Relaxed point defects in Hf2NbC2 (C2/c)

Each is one defect in a periodic cell, named by the atoms that it adds and removes. Nearby atoms may have rearranged, and its site needn't be the most stable one. Unless it was free, the lattice is the bulk crystal's, which may come from another functional.

Mg in place of one C atom (C23Hf24MgNb12), relaxed in r2SCAN:
60
Lattice="-3.4633 0 10.5412 -10.0622 -4.9117 5.2616 20.1245 0 -10.5232" pbc="T T T"
Hf 13.411 -0.71 -6.707
Mg 11.44 -0.817 -5.089
Hf 9.66 -4.122 -3.951
Nb 15.165 -0.622 -3.969
Hf 12.598 -2.611 -3.805
Nb 9.411 -0.586 -3.804
C 7.79 -4.084 -2.638
C 7.766 -0.796 -2.586
C 13.416 -0.837 -2.616
Hf 11.522 -0.744 -1.364
Nb 6.013 -4.296 -1.323
Hf 3.215 -2.483 -1.324
Hf 8.708 -2.478 -1.269
Hf 5.962 -0.714 -1.303
C 4.204 -4.097 -0.011
C 4.137 -0.816 0.001
C 9.694 -0.828 0.001
C 15.261 -0.792 0.026
Hf 7.899 -4.21 1.306
Hf -0.431 -2.429 1.313
Hf 5.204 -2.429 1.262
Hf 10.682 -2.438 1.292
Nb 2.346 -0.658 1.325
Nb 7.907 -0.62 1.34
Nb 13.47 -0.589 1.31
Hf 2.502 -3.843 1.521
C 0.485 -4.074 2.639
C 6.057 -4.13 2.607
C 0.545 -0.799 2.639
C 6.107 -0.847 2.627
C 11.699 -0.813 2.6
Hf 7.029 -2.596 3.81
Nb 4.252 -4.312 3.928
Hf -4.067 -2.479 3.946
Hf -1.299 -0.728 3.936
Nb -6.86 -4.286 3.96
Nb -1.314 -4.273 3.996
Hf 1.417 -2.472 4.015
Hf 4.293 -0.788 3.987
C -8.633 -4.084 5.258
C -3.102 -4.086 5.26
C 2.474 -4.089 5.267
C -3.147 -0.836 5.259
C 2.399 -0.832 5.283
Hf 0.614 -4.176 6.547
Hf -4.912 -4.211 6.602
Hf -2.143 -2.439 6.562
Hf 3.325 -2.428 6.629
Nb 0.604 -0.611 6.601
C -1.217 -4.08 7.898
C -1.169 -0.822 7.899
C -6.751 -4.161 7.958
Nb -3.132 -4.13 9.058
Nb -8.573 -4.319 9.239
Hf -3.02 -0.758 9.228
Hf -5.806 -2.485 9.26
C -10.378 -4.095 10.525
C -4.836 -4.09 10.557
Hf -6.723 -4.15 11.849
C -8.542 -4.081 13.179
